Relaxed structures: Pbam Ti9Se2(010) on Fddd TiSi2(001)

5 cells of Ti9Se2(010) on 6 of TiSi2(001), with [10-2] along [100]; the film is strained by +2.0% and −1.9% in the plane and +0.3% along its normal. The learned potential PET-MAD placed the film on the substrate, for up to three pairs of terminations. DFT then relaxed up to 6 Å on each side of the interface, with the rest of the substrate held and the rest of the film rigid, and the same atoms of each slab alone.

The interface (20 Se, 72 Si and 126 Ti atoms), relaxed in r2SCAN+rVV10:
218
Lattice="-4.7981 8.2623 0 -9.4713 -8.2623 0 0 0 40.32" pbc="T T F"
Si -9.495 -5.621 7.002
Ti -7.118 -4.132 6.978
Si -9.489 -2.644 7
Si -4.732 -2.644 7
Si -11.894 -1.49 7.002
Si -7.138 -1.49 7.002
Si -2.381 -1.49 7.002
Ti -9.517 -0.001 6.978
Ti -4.761 -0.001 6.978
Ti -0.004 -0.001 6.978
Si -11.888 1.488 7
Si -7.132 1.488 7
Si -2.375 1.488 7
Si -9.537 2.642 7.002
Si -4.78 2.642 7.002
Ti -7.16 4.13 6.978
Ti -2.403 4.13 6.978
Si -4.774 5.619 7
Si -9.451 -6.886 9.109
Si -7.137 -5.511 9.107
Ti -9.493 -4.132 9.081
Ti -4.737 -4.132 9.081
Si -11.85 -2.755 9.109
Si -7.093 -2.755 9.109
Si -9.536 -1.38 9.107
Si -4.78 -1.379 9.107
Ti -11.892 -0.001 9.081
Ti -7.136 -0.001 9.081
Ti -2.379 0 9.081
Si -9.492 1.376 9.109
Si -4.736 1.376 9.109
Si -7.179 2.752 9.107
Si -2.422 2.752 9.107
Ti -4.778 4.131 9.081
Si -7.135 5.507 9.109
Si -4.821 6.883 9.107
Si -8.277 -4.793 11.213
Si -10.712 -3.47 11.213
Si -5.956 -3.47 11.213
Ti -8.314 -2.066 11.216
Ti -3.558 -2.066 11.216
Si -10.676 -0.661 11.213
Si -5.919 -0.661 11.213
Si -1.163 -0.661 11.213
Si -13.111 0.661 11.213
Si -8.355 0.661 11.213
Si -3.598 0.661 11.213
Ti -10.713 2.065 11.216
Ti -5.957 2.065 11.216
Ti -1.2 2.065 11.216
Si -8.318 3.47 11.213
Si -3.562 3.47 11.213
Si -5.997 4.792 11.213
Ti -3.599 6.197 11.216
Ti -8.309 -6.194 13.342
Si -10.624 -4.81 13.328
Ti -10.687 -2.071 13.318
Ti -5.95 -2.062 13.331
Si -13.081 -0.666 13.347
Si -3.545 -0.668 13.32
Si -5.996 0.669 13.316
Ti -8.348 2.066 13.308
Ti -3.578 2.058 13.324
Si -5.93 3.458 13.318
Si -8.384 4.809 13.307
Si -3.643 4.803 13.326
Ti -5.982 6.198 13.318
Si -5.93 -4.808 13.366
Si -8.312 -3.479 13.364
Si -8.3 -0.676 13.356
Si -10.732 0.677 13.351
Si -1.209 0.65 13.355
Si -9.473 -2.793 15.437
Si -4.7 -2.717 15.418
Si -11.893 -1.396 15.407
Si -2.398 -1.34 15.435
Ti -4.758 0.056 15.415
Si -11.982 1.276 15.418
Si -7.159 1.369 15.439
Si -9.442 2.839 15.401
Ti -2.407 4.106 15.405
Ti -7.151 4.168 15.402
Si -7.137 -1.393 15.502
Ti -9.519 0.01 15.49
Si -2.337 1.404 15.458
Si -4.796 2.74 15.456
Si -4.787 5.539 15.477
Si -9.533 -5.558 15.556
Ti -7.09 -4.137 15.586
Ti -0.014 0.005 15.579
Si -10.591 1.876 17.221
Si -12.114 -2.755 17.376
Si -4.522 -1.37 17.435
Si -9.278 -1.486 17.515
Si -7.149 2.721 17.457
Si -2.62 2.705 17.489
Si -7.064 5.6 17.482
Ti -9.739 -4.059 17.633
Ti -11.974 -0.202 17.601
Ti -7.12 0.033 17.598
Ti -4.89 4.124 17.576
Ti -2.368 0.056 17.652
Si -4.935 1.434 17.735
Ti -9.427 4.151 17.664
Si -9.299 -6.755 17.927
Si -6.624 -2.444 17.921
Si -4.908 6.862 17.923
Si -7.369 -4.757 18.123
Ti -12.719 -2.171 19.781
Se -10.501 -0.815 19.845
Ti -5.112 -0.415 19.759
Ti -11.804 1.387 19.826
Ti -4.043 2.828 19.847
Se -11.168 -4.285 19.898
Ti -6.694 1.919 19.854
Se -9.391 2.495 19.911
Se -3.765 -2.624 20.032
Ti -7.935 -1.595 19.987
Ti -5.888 5.149 20.006
Se -2.651 0.658 20.069
Ti -6.166 -3.697 20.167
Ti -0.12 0.039 20.194
Ti -8.719 -4.927 20.303
Ti -9.1 0.567 21.517
Ti -10.041 -2.71 21.57
Ti -2.462 -1.215 21.701
Ti -1.485 2.168 21.716
Ti -8.154 3.811 21.699
Ti -3.249 4.412 22.143
Ti -5.182 -2.163 22.24
Ti -11.839 -0.525 22.158
Ti -4.227 1.092 22.165
Ti -10.9 2.76 22.209
Ti -6.584 -0.042 22.34
Ti -5.614 3.235 22.388
Ti -4.708 6.473 22.427
Ti -8.453 -6.727 22.503
Ti -7.536 -3.341 22.554
Ti -9.618 -4.644 23.647
Ti -8.684 -1.256 23.618
Ti -7.737 1.962 23.642
Ti -1.07 0.262 23.663
Ti -6.807 5.231 23.69
Ti -4.706 -4.073 24.025
Ti -11.341 -2.432 23.983
Ti -3.768 -0.775 24.027
Ti -10.408 0.88 23.984
Ti -2.844 2.527 24.007
Ti -7.125 -5.239 24.912
Ti -6.191 -1.934 24.912
Ti -12.858 -0.281 24.912
Ti -5.256 1.371 24.912
Ti -4.321 4.676 24.912
Se -11.233 -4.234 25.79
Se -3.631 -2.582 25.79
Se -10.298 -0.929 25.79
Se -2.696 0.723 25.79
Se -9.364 2.376 25.79
Ti -9.727 -6.388 25.99
Ti -8.792 -3.083 25.99
Ti -7.858 0.222 25.99
Ti -6.923 3.527 25.99
Ti -5.988 6.832 25.99
Ti -5.463 -3.912 27.23
Ti -12.13 -2.259 27.23
Ti -4.528 -0.607 27.23
Ti -11.195 1.046 27.23
Ti -3.593 2.698 27.23
Se -7.898 -5.06 27.431
Se -6.964 -1.755 27.431
Se -13.631 -0.103 27.431
Se -6.029 1.55 27.431
Se -5.094 4.854 27.431
Ti -10.454 -4.406 28.308
Ti -9.519 -1.101 28.308
Ti -1.917 0.551 28.308
Ti -8.584 2.204 28.308
Ti -7.65 5.509 28.308
Ti -8.94 -6.561 29.229
Ti -8.005 -3.256 29.229
Ti -7.071 0.049 29.229
Ti -6.136 3.354 29.229
Ti -5.201 6.659 29.229
Ti -6.297 -5.461 29.555
Ti -5.362 -2.156 29.555
Ti -12.03 -0.504 29.555
Ti -4.428 1.149 29.555
Ti -3.493 4.454 29.555
Ti -10.665 -2.593 30.532
Ti -3.063 -0.941 30.532
Ti -9.73 0.712 30.532
Ti -2.128 2.364 30.532
Ti -8.795 4.016 30.532
Ti -9.242 -4.715 31.249
Ti -8.307 -1.41 31.249
Ti -0.705 0.242 31.249
Ti -7.373 1.895 31.249
Ti -6.438 5.2 31.249
Ti -6.578 -3.626 31.617
Ti -5.643 -0.321 31.617
Ti -12.311 1.331 31.617
Ti -4.709 2.984 31.617
Ti -3.774 6.289 31.617
Ti -11.717 -4.093 32.587
Ti -4.115 -2.44 32.587
Ti -10.783 -0.788 32.587
Ti -3.181 0.865 32.587
Ti -9.848 2.517 32.587
Ti -10.062 -6.267 33.284
Ti -9.128 -2.962 33.284
Ti -1.526 -1.31 33.284
Ti -8.193 0.343 33.284
Ti -7.258 3.648 33.284
Se -7.66 -5.124 33.441
Se -6.725 -1.819 33.441
Se -13.393 -0.166 33.441
Se -5.791 1.486 33.441
Se -4.856 4.791 33.441

The strained slab of Pbam Ti9Se2(010) alone (20 Se and 90 Ti atoms), relaxed in r2SCAN+rVV10:
110
Lattice="-4.7981 8.2623 0 -9.4713 -8.2623 0 0 0 26.88" pbc="T T F"
Se -11.132 -4.327 6.533
Se -3.529 -2.675 6.531
Se -10.198 -1.022 6.534
Se -2.595 0.63 6.533
Se -9.262 2.281 6.534
Ti -5.911 -3.827 6.776
Ti -12.58 -2.173 6.776
Ti -4.977 -0.52 6.774
Ti -11.645 1.132 6.777
Ti -4.043 2.784 6.778
Ti -8.483 -4.966 7.472
Ti -7.548 -1.661 7.471
Ti -14.216 -0.012 7.471
Ti -6.615 1.638 7.474
Ti -5.679 4.951 7.472
Ti -10.016 -2.835 8.403
Ti -2.413 -1.184 8.402
Ti -9.081 0.468 8.403
Ti -1.479 2.122 8.402
Ti -8.147 3.774 8.402
Ti -5.143 -2.263 8.813
Ti -11.812 -0.61 8.817
Ti -4.209 1.042 8.817
Ti -10.878 2.694 8.818
Ti -3.276 4.347 8.817
Ti -8.447 -6.757 9.518
Ti -7.508 -3.449 9.52
Ti -6.573 -0.148 9.525
Ti -5.642 3.159 9.517
Ti -4.706 6.465 9.523
Ti -9.734 -4.674 10.45
Ti -8.802 -1.37 10.453
Ti -1.2 0.284 10.452
Ti -7.866 1.937 10.451
Ti -6.931 5.239 10.451
Ti -4.792 -4.119 10.793
Ti -11.46 -2.467 10.794
Ti -3.857 -0.815 10.793
Ti -10.523 0.837 10.794
Ti -2.922 2.49 10.794
Ti -7.221 -5.281 11.74
Ti -6.286 -1.976 11.74
Ti -12.953 -0.323 11.74
Ti -5.351 1.329 11.74
Ti -4.417 4.634 11.74
Se -11.328 -4.276 12.619
Se -3.726 -2.624 12.619
Se -10.394 -0.971 12.619
Se -2.792 0.681 12.619
Se -9.459 2.333 12.619
Ti -9.822 -6.43 12.818
Ti -8.888 -3.125 12.818
Ti -7.953 0.18 12.818
Ti -7.019 3.484 12.818
Ti -6.084 6.79 12.818
Ti -5.558 -3.954 14.059
Ti -12.225 -2.301 14.059
Ti -4.623 -0.649 14.059
Ti -11.291 1.004 14.059
Ti -3.689 2.656 14.059
Se -7.994 -5.103 14.26
Se -7.059 -1.798 14.26
Se -13.726 -0.145 14.26
Se -6.124 1.507 14.26
Se -5.19 4.812 14.26
Ti -10.549 -4.448 15.137
Ti -9.614 -1.143 15.137
Ti -2.012 0.509 15.137
Ti -8.68 2.162 15.137
Ti -7.745 5.467 15.137
Ti -9.035 -6.603 16.057
Ti -8.101 -3.298 16.057
Ti -7.166 0.007 16.057
Ti -6.231 3.312 16.057
Ti -5.297 6.617 16.057
Ti -6.392 -5.503 16.384
Ti -5.458 -2.198 16.384
Ti -12.125 -0.546 16.384
Ti -4.523 1.107 16.384
Ti -3.588 4.412 16.384
Ti -10.76 -2.635 17.361
Ti -3.158 -0.983 17.361
Ti -9.825 0.67 17.361
Ti -2.223 2.322 17.361
Ti -8.891 3.974 17.361
Ti -9.337 -4.757 18.078
Ti -8.403 -1.452 18.078
Ti -0.801 0.2 18.078
Ti -7.468 1.853 18.078
Ti -6.533 5.157 18.078
Ti -6.673 -3.668 18.446
Ti -5.739 -0.363 18.446
Ti -12.406 1.289 18.446
Ti -4.804 2.942 18.446
Ti -3.869 6.247 18.446
Ti -11.813 -4.135 19.416
Ti -4.211 -2.482 19.416
Ti -10.878 -0.83 19.416
Ti -3.276 0.823 19.416
Ti -9.943 2.475 19.416
Ti -10.158 -6.309 20.112
Ti -9.223 -3.004 20.112
Ti -1.621 -1.352 20.112
Ti -8.288 0.301 20.112
Ti -7.354 3.606 20.112
Se -7.755 -5.166 20.27
Se -6.821 -1.861 20.27
Se -13.488 -0.209 20.27
Se -5.886 1.444 20.27
Se -4.951 4.749 20.27
